Relaxed structures: P-6m2 NbN(10-11) on P-3m1 CaMg2As2(0001)

6 cells of NbN(10-11) on 4 of CaMg2As2(0001), with [10-1-2] along [1-100]; the film is strained by −2.0% and −2.3% in the plane and +1.2% along its normal. The learned potential PET-MAD placed the film on the substrate, for up to three pairs of terminations. DFT then relaxed up to 6 Å on each side of the interface, with the rest of the substrate held and the rest of the film rigid, and the same atoms of each slab alone.

The interface (24 As, 12 Ca, 24 Mg, 42 N and 42 Nb atoms), relaxed in r2SCAN+rVV10:
144
Lattice="0 7.5092 0 -8.6709 0 0 0 0 46.08" pbc="T T F"
Mg -6.506 1.256 6.615
Mg -2.171 1.256 6.615
Mg -4.338 5.011 6.615
Mg -0.003 5.011 6.615
As -4.337 2.506 7.234
As -0.002 2.506 7.234
As -6.505 6.261 7.234
As -2.17 6.261 7.234
Ca -8.667 0.004 9.068
Ca -4.332 0.004 9.068
Ca -6.5 3.759 9.068
Ca -2.164 3.759 9.068
As -6.503 1.251 10.815
As -2.167 1.251 10.815
As -4.335 5.006 10.815
As 0 5.006 10.815
Mg -4.335 2.503 11.634
Mg 0 2.503 11.634
Mg -6.503 6.258 11.634
Mg -2.168 6.258 11.634
Mg -6.503 1.252 13.536
Mg -2.168 1.252 13.536
Mg -4.335 5.006 13.536
Mg 0 5.006 13.536
As -4.335 2.503 14.355
As 0 2.503 14.355
As -6.503 6.258 14.355
As -2.168 6.258 14.355
Ca -4.335 0 16.135
Ca 0 0 16.135
Ca -6.503 3.755 16.135
Ca -2.168 3.755 16.135
As -6.503 1.252 17.915
As -2.168 1.252 17.915
As -4.335 5.006 17.915
As 0 5.006 17.915
Mg -4.335 2.503 18.733
Mg 0 2.503 18.733
Mg -6.503 6.258 18.733
Mg -2.168 6.258 18.733
Mg -6.503 1.252 20.635
Mg -2.168 1.252 20.635
Mg -4.335 5.006 20.635
Mg 0 5.006 20.635
As -4.353 2.498 21.443
As -2.155 6.247 21.447
As -8.662 2.502 21.461
As -6.514 6.253 21.464
Ca -2.181 3.718 23.147
Ca -4.348 7.475 23.149
Ca -8.628 0.007 23.258
Ca -6.542 3.759 23.279
As -2.211 1.178 24.778
As -4.34 4.958 24.892
As -6.615 1.357 25.285
As -8.531 5.053 25.27
Mg -4.235 2.493 25.695
Mg -2.215 6.256 25.711
Mg -0.284 2.576 25.79
Mg -6.3 6.421 25.795
Nb -2.426 1.026 27.7
Nb -3.854 4.755 27.725
Nb -8.197 0.895 27.815
Nb -5.298 0.963 27.815
Nb -6.776 4.608 27.806
Nb -1.021 4.721 27.81
N -8.233 3.022 28.108
N -6.74 6.751 28.051
N -3.856 6.87 28.145
N -1 6.856 28.148
N -5.307 3.089 28.154
N -2.435 3.119 28.163
Nb -6.768 2.608 29.708
Nb -3.869 2.635 29.697
Nb -0.987 2.617 29.697
Nb -8.205 6.364 29.692
Nb -5.319 6.366 29.68
Nb -2.435 6.398 29.693
N -8.207 0.995 30.016
N -5.317 1.005 30.026
N -2.431 1.019 30.028
N -6.773 4.752 30.002
N -3.874 4.774 30.024
N -0.99 4.767 30.029
Nb -6.765 0.521 31.638
Nb -3.873 0.528 31.638
Nb -0.988 0.528 31.64
Nb -8.213 4.281 31.639
Nb -5.318 4.285 31.639
Nb -2.433 4.285 31.639
N -6.766 2.677 31.956
N -3.877 2.681 31.955
N -0.986 2.679 31.956
N -8.209 6.431 31.952
N -5.32 6.432 31.952
N -2.431 6.435 31.953
Nb -8.211 2.186 33.57
Nb -5.321 2.186 33.57
Nb -2.431 2.186 33.57
Nb -6.766 5.94 33.57
Nb -3.876 5.94 33.57
Nb -0.986 5.94 33.57
N -6.766 0.582 33.891
N -3.876 0.582 33.891
N -0.986 0.582 33.891
N -8.211 4.337 33.891
N -5.321 4.337 33.891
N -2.431 4.337 33.891
Nb -8.211 0.088 35.497
Nb -5.321 0.088 35.497
Nb -2.43 0.088 35.497
Nb -6.766 3.842 35.497
Nb -3.875 3.842 35.497
Nb -0.985 3.842 35.497
N -8.212 2.243 35.813
N -5.322 2.243 35.813
N -2.432 2.243 35.813
N -6.767 5.997 35.813
N -3.877 5.997 35.813
N -0.986 5.997 35.813
Nb -6.765 1.751 37.443
Nb -3.874 1.751 37.443
Nb -0.984 1.751 37.443
Nb -8.21 5.506 37.443
Nb -5.32 5.506 37.443
Nb -2.429 5.506 37.443
N -8.208 0.137 37.741
N -5.318 0.137 37.741
N -2.428 0.137 37.741
N -6.763 3.892 37.741
N -3.873 3.892 37.741
N -0.983 3.892 37.741
Nb -8.204 3.368 39.345
Nb -5.314 3.368 39.345
Nb -2.424 3.368 39.345
Nb -6.759 7.122 39.345
Nb -3.869 7.122 39.345
Nb -0.979 7.122 39.345
N -6.765 1.872 39.591
N -3.875 1.872 39.591
N -0.985 1.872 39.591
N -8.21 5.627 39.591
N -5.32 5.627 39.591
N -2.43 5.627 39.591

The strained slab of P-6m2 NbN(10-11) alone (42 N and 42 Nb atoms), relaxed in r2SCAN+rVV10:
84
Lattice="0 7.5092 0 -8.6709 0 0 0 0 25.6" pbc="T T F"
Nb -8.227 0.909 6.862
Nb -5.337 0.909 6.862
Nb -2.446 0.908 6.862
Nb -6.782 4.663 6.862
Nb -3.892 4.663 6.862
Nb -1.001 4.663 6.862
N -8.227 3.004 7.236
N -5.337 3.004 7.236
N -2.446 3.004 7.236
N -6.782 6.758 7.236
N -3.892 6.758 7.236
N -1.001 6.758 7.236
Nb -6.782 2.543 8.787
Nb -3.892 2.543 8.787
Nb -1.001 2.543 8.787
Nb -8.227 6.298 8.787
Nb -5.337 6.298 8.787
Nb -2.446 6.298 8.787
N -8.227 0.933 9.083
N -5.337 0.933 9.083
N -2.446 0.933 9.083
N -6.782 4.687 9.083
N -3.892 4.687 9.083
N -1.001 4.687 9.083
Nb -6.782 0.458 10.72
Nb -3.892 0.458 10.72
Nb -1.001 0.458 10.72
Nb -8.227 4.212 10.72
Nb -5.337 4.212 10.72
Nb -2.446 4.212 10.72
N -6.782 2.606 11.037
N -3.892 2.606 11.037
N -1.001 2.606 11.037
N -8.227 6.36 11.036
N -5.337 6.36 11.037
N -2.446 6.36 11.037
Nb -8.227 2.112 12.652
Nb -5.337 2.112 12.652
Nb -2.446 2.112 12.652
Nb -6.782 5.867 12.652
Nb -3.892 5.867 12.652
Nb -1.001 5.867 12.652
N -6.782 0.509 12.973
N -3.892 0.509 12.973
N -1.001 0.509 12.973
N -8.227 4.264 12.973
N -5.337 4.264 12.973
N -2.446 4.264 12.973
Nb -8.226 0.014 14.579
Nb -5.336 0.014 14.579
Nb -2.446 0.014 14.579
Nb -6.781 3.769 14.579
Nb -3.891 3.769 14.579
Nb -1.001 3.769 14.579
N -8.228 2.169 14.895
N -5.338 2.169 14.895
N -2.447 2.169 14.895
N -6.783 5.924 14.895
N -3.892 5.924 14.895
N -1.002 5.924 14.895
Nb -6.78 1.678 16.525
Nb -3.89 1.678 16.525
Nb -1 1.678 16.525
Nb -8.226 5.432 16.525
Nb -5.335 5.432 16.525
Nb -2.445 5.432 16.525
N -8.224 0.064 16.823
N -5.334 0.064 16.823
N -2.443 0.064 16.823
N -6.779 3.818 16.823
N -3.889 3.818 16.823
N -0.998 3.818 16.823
Nb -8.22 3.294 18.427
Nb -5.33 3.294 18.427
Nb -2.439 3.294 18.427
Nb -6.775 7.049 18.427
Nb -3.885 7.049 18.427
Nb -0.994 7.049 18.427
N -6.781 1.799 18.673
N -3.89 1.799 18.673
N -1 1.799 18.673
N -8.226 5.554 18.673
N -5.336 5.554 18.673
N -2.445 5.554 18.673
